Relaxed surfaces of Au (P63/mmc)

Miller indices refer to the conventional cell with roughly a = 2.9 Å, c = 4.8 Å. A slab's termination, or an adsorbate's site, needn't be the most stable one. Unless it was free, the lattice is the bulk crystal's, which may come from another functional.

A (10-10) slab (Au12), relaxed in r2SCAN+rVV10 with the first 4 atoms held:
12
Lattice="2.8718 0 0 0 4.8306 0 0 0 27.4844" pbc="T T F"
Au 1.436 3.623 12.084
Au 0 1.208 12.913
Au 0 3.623 14.571
Au 1.436 1.208 15.4
Au 1.436 3.623 7.243
Au 0 1.208 7.687
Au 0 3.623 9.664
Au 1.436 1.208 10.352
Au 1.436 3.623 17.133
Au 0 1.208 17.82
Au 0 3.623 19.798
Au 1.436 1.208 20.242

A (0001) slab (Au6), relaxed in r2SCAN+rVV10:
6
Lattice="2.8718 0 0 -1.4359 2.4871 0 0 0 26.2965" pbc="T T F"
Au 0 1.658 7.11
Au 1.436 0.829 9.548
Au 0 1.658 11.946
Au 1.436 0.829 14.351
Au 0 1.658 16.748
Au 1.436 0.829 19.187

A (11-22) slab (Au26), relaxed in r2SCAN+rVV10:
26
Lattice="4.9742 0 0 0 5.6198 0 0 0 29.0312" pbc="T T F"
Au 1.238 0.981 7.316
Au 1.249 3.791 7.316
Au 3.697 2.365 7.749
Au 3.765 5.175 7.749
Au 0.846 2.418 9.689
Au 1.641 5.228 9.689
Au 3.341 1.639 10.752
Au 4.121 4.449 10.752
Au 0.814 0.918 12.068
Au 1.673 3.728 12.068
Au 3.31 0.178 13.277
Au 4.151 2.988 13.277
Au 1.666 2.255 14.516
Au 0.821 5.065 14.516
Au 4.151 1.522 15.754
Au 3.31 4.332 15.754
Au 1.673 0.783 16.963
Au 0.814 3.593 16.963
Au 4.121 0.061 18.279
Au 3.341 2.871 18.279
Au 0.846 2.092 19.343
Au 1.641 4.902 19.343
Au 3.697 2.145 21.282
Au 3.765 4.955 21.282
Au 1.249 0.719 21.716
Au 1.238 3.529 21.716

A (20-23) slab (Au30), relaxed in r2SCAN+rVV10:
30
Lattice="2.8718 0 0 1.4359 12.2069 0 0 0 28.819" pbc="T T F"
Au 2.872 2.055 7.327
Au 1.436 4.398 7.933
Au 1.436 7.198 8.166
Au 1.436 0.186 8.848
Au 2.872 9.567 8.811
Au 2.872 2.662 10.031
Au 2.872 5.632 10.094
Au 1.436 8.101 10.905
Au 1.436 11.034 10.893
Au 1.436 1.125 11.927
Au 1.436 4.128 12.055
Au 2.872 6.576 12.842
Au 2.872 9.566 12.941
Au 1.436 11.862 13.9
Au 2.872 2.615 14.011
Au 1.436 5.076 14.808
Au 1.436 8.037 14.919
Au 2.872 10.333 15.878
Au 1.436 1.116 15.977
Au 2.872 3.564 16.764
Au 2.872 6.567 16.892
Au 1.436 8.865 17.926
Au 1.436 11.798 17.914
Au 1.436 2.06 18.725
Au 1.436 5.03 18.788
Au 2.872 7.506 19.971
Au 2.872 10.332 20.008
Au 2.872 0.494 20.653
Au 2.872 3.294 20.886
Au 1.436 5.637 21.492

A (20-21) slab (Au26), relaxed in r2SCAN+rVV10:
26
Lattice="2.8718 0 0 1.4359 9.9762 0 0 0 28.872" pbc="T T F"
Au 1.435 1.003 7.343
Au 1.439 8.5 7.401
Au 1.431 5.724 8.214
Au 2.869 3.254 8.272
Au 2.87 0.36 9.706
Au 2.873 7.745 9.727
Au 2.873 4.993 10.661
Au 1.437 2.521 10.869
Au 2.872 9.673 12.022
Au 1.438 7.126 12.098
Au 1.435 4.392 13.103
Au 2.873 1.864 13.331
Au 1.435 9.077 14.391
Au 2.872 6.535 14.481
Au 2.87 3.772 15.541
Au 1.436 1.244 15.769
Au 1.436 5.939 16.85
Au 2.869 8.486 16.774
Au 1.435 3.115 18.003
Au 2.871 0.643 18.211
Au 1.435 7.867 19.145
Au 2.873 5.276 19.166
Au 2.875 2.382 20.6
Au 2.876 9.888 20.658
Au 1.437 4.633 21.529
Au 2.869 7.112 21.471

A (10-11) slab (Au14), relaxed in r2SCAN+rVV10:
14
Lattice="2.8718 0 0 1.4359 5.4333 0 0 0 27.8558" pbc="T T F"
Au 2.877 2.536 7.18
Au 1.436 5.025 7.444
Au 1.439 1.292 9.299
Au 2.871 3.847 9.736
Au 2.872 0.191 11.526
Au 1.436 2.691 11.911
Au 2.87 4.482 13.729
Au 2.874 1.572 14.127
Au 1.435 3.363 15.945
Au 1.436 0.429 16.33
Au 2.873 2.207 18.12
Au 1.433 4.761 18.557
Au 1.436 1.029 20.412
Au 2.867 3.517 20.675

A (10-12) slab (Au18), relaxed in r2SCAN+rVV10:
18
Lattice="2.8718 0 0 0 6.9338 0 0 0 29.2367" pbc="T T F"
Au 0 1.427 7.323
Au 1.436 3.638 8.265
Au 1.436 6.382 8.676
Au 0 1.764 10.099
Au 0 4.739 10.511
Au 1.436 6.927 11.77
Au 1.436 2.957 12.279
Au 0 5.164 13.487
Au 0 1.16 14.023
Au 1.436 3.381 15.214
Au 1.436 6.31 15.75
Au 0 1.584 16.958
Au 0 4.548 17.467
Au 1.436 6.736 18.726
Au 1.436 2.776 19.138
Au 0 5.092 20.561
Au 0 0.903 20.972
Au 1.436 3.114 21.914

A (30-32) slab (Au60), relaxed in r2SCAN+rVV10:
60
Lattice="2.8718 0 0 0 30.6434 0 0 0 25.9818" pbc="T T F"
Au 0 29.057 7.206
Au 1.436 0.896 7.322
Au 0 26.167 7.877
Au 1.436 8.366 8.04
Au 1.436 23.673 7.976
Au 0 10.833 8.174
Au 0 3.077 8.43
Au 1.436 5.547 8.598
Au 0 18.354 8.648
Au 1.436 20.849 8.592
Au 1.436 13.001 9.272
Au 0 15.466 9.348
Au 1.436 28.121 9.454
Au 0 0.072 9.629
Au 0 7.436 10.308
Au 0 22.751 10.273
Au 1.436 25.32 10.328
Au 1.436 10.009 10.489
Au 1.436 2.159 10.924
Au 1.436 17.404 10.905
Au 0 4.639 10.975
Au 0 19.98 11.028
Au 0 12.079 11.8
Au 1.436 14.562 11.759
Au 0 27.353 11.786
Au 1.436 29.887 11.886
Au 1.436 6.643 12.634
Au 1.436 21.957 12.636
Au 0 24.476 12.665
Au 0 9.179 12.76
Au 0 16.62 13.222
Au 0 1.323 13.317
Au 1.436 3.842 13.346
Au 1.436 19.156 13.348
Au 1.436 26.556 14.096
Au 1.436 11.237 14.223
Au 0 13.72 14.182
Au 0 29.089 14.196
Au 0 5.819 14.954
Au 0 21.16 15.006
Au 1.436 8.395 15.077
Au 1.436 23.64 15.058
Au 1.436 15.79 15.493
Au 1.436 0.479 15.654
Au 0 3.048 15.709
Au 0 18.363 15.674
Au 0 25.726 16.353
Au 1.436 28.321 16.528
Au 0 10.333 16.634
Au 1.436 12.798 16.71
Au 0 7.445 17.334
Au 1.436 4.95 17.389
Au 1.436 20.252 17.384
Au 0 22.722 17.552
Au 0 14.966 17.808
Au 1.436 17.433 17.942
Au 1.436 2.126 18.006
Au 0 30.275 18.104
Au 1.436 24.902 18.66
Au 0 27.385 18.775

A (30-31) slab (Au30), relaxed in r2SCAN+rVV10 with the first 12 atoms held:
30
Lattice="2.8718 0 0 1.4359 14.7037 0 0 0 26.0677" pbc="T T F"
Au 1.436 2.87 10.787
Au 2.872 10.151 11.195
Au 1.436 7.631 11.604
Au 1.436 0.209 12.012
Au 1.436 12.392 12.421
Au 1.436 4.97 12.83
Au 2.872 2.449 13.238
Au 1.436 9.731 13.647
Au 2.872 7.21 14.055
Au 1.436 14.492 14.464
Au 2.872 11.971 14.872
Au 2.872 4.549 15.281
Au 1.436 1.082 7.259
Au 1.436 13.306 7.593
Au 2.872 3.384 8.15
Au 1.436 5.858 8.075
Au 1.436 10.613 8.683
Au 2.872 8.149 8.996
Au 2.872 0.675 9.652
Au 2.872 12.784 9.984
Au 2.872 5.381 10.443
Au 1.436 2.038 15.625
Au 2.872 9.338 16.083
Au 1.436 6.744 16.416
Au 2.872 13.973 17.072
Au 1.436 11.509 17.384
Au 1.436 4.034 17.918
Au 2.872 1.56 17.993
Au 1.436 8.816 18.475
Au 2.872 6.337 18.808

A (31-40) slab (Au30), relaxed in r2SCAN+rVV10:
30
Lattice="4.8306 0 0 0 10.3545 0 0 0 24.3369" pbc="T T F"
Au 1.208 8.808 7.357
Au 3.623 7.411 7.688
Au 3.623 10.144 7.914
Au 1.208 1.174 7.994
Au 1.208 3.854 8.648
Au 3.623 2.444 8.665
Au 1.208 6.618 9.045
Au 3.623 5.162 9.377
Au 1.208 9.505 10.054
Au 3.623 7.944 10.366
Au 1.208 1.926 10.776
Au 3.623 0.404 10.862
Au 1.208 4.801 11.29
Au 3.623 3.234 11.517
Au 1.208 7.559 11.993
Au 3.623 5.981 12.344
Au 1.208 10.306 12.82
Au 3.623 8.739 13.046
Au 1.208 2.782 13.475
Au 3.623 1.26 13.561
Au 1.208 5.597 13.97
Au 3.623 4.036 14.283
Au 1.208 8.379 14.96
Au 3.623 6.923 15.292
Au 1.208 0.742 15.672
Au 3.623 9.687 15.689
Au 3.623 2.012 16.343
Au 1.208 3.397 16.423
Au 1.208 6.13 16.649
Au 3.623 4.733 16.98

A (30-32) slab (Au30), relaxed in r2SCAN+rVV10 with the first 10 atoms held:
30
Lattice="2.8718 0 0 0 15.3217 0 0 0 25.1977" pbc="T T F"
Au 1.436 2.081 11.031
Au 0 4.635 11.031
Au 0 12.026 11.815
Au 1.436 14.58 11.815
Au 1.436 6.65 12.599
Au 0 9.204 12.599
Au 0 1.274 13.383
Au 1.436 3.827 13.383
Au 1.436 11.219 14.167
Au 0 13.773 14.167
Au 0 13.701 7.195
Au 1.436 0.886 7.267
Au 0 10.858 7.825
Au 1.436 8.357 7.948
Au 0 3.021 8.52
Au 1.436 5.496 8.63
Au 1.436 12.795 9.465
Au 0 0.092 9.557
Au 0 7.435 10.239
Au 1.436 10.019 10.271
Au 0 5.835 14.927
Au 1.436 8.418 14.959
Au 1.436 0.44 15.641
Au 0 3.059 15.732
Au 0 10.358 16.568
Au 1.436 12.832 16.678
Au 0 7.497 17.25
Au 1.436 4.995 17.372
Au 0 14.967 17.931
Au 1.436 2.153 18.003

A (20-23) slab (Au30), relaxed in r2SCAN+rVV10:
30
Lattice="2.8718 0 0 1.4359 12.2069 0 0 0 28.1629" pbc="T T F"
Au 1.436 0.648 7.243
Au 1.436 3.467 7.383
Au 2.872 5.831 8.039
Au 2.872 8.628 8.236
Au 1.436 11.025 8.849
Au 2.872 1.877 9.348
Au 1.436 4.307 10.133
Au 1.436 7.176 10.223
Au 2.872 9.65 10.972
Au 1.436 0.265 11.187
Au 2.872 2.733 12.056
Au 2.872 5.709 12.227
Au 1.436 8.132 12.98
Au 1.436 10.991 13.175
Au 1.436 1.217 13.996
Au 1.436 4.172 14.167
Au 2.872 6.605 14.988
Au 2.872 9.464 15.183
Au 1.436 11.887 15.936
Au 2.872 2.656 16.107
Au 1.436 5.124 16.976
Au 1.436 7.946 17.19
Au 2.872 10.42 17.94
Au 1.436 1.082 18.03
Au 2.872 3.511 18.815
Au 2.872 6.571 19.314
Au 1.436 8.968 19.926
Au 1.436 11.765 20.124
Au 1.436 1.922 20.78
Au 1.436 4.741 20.92
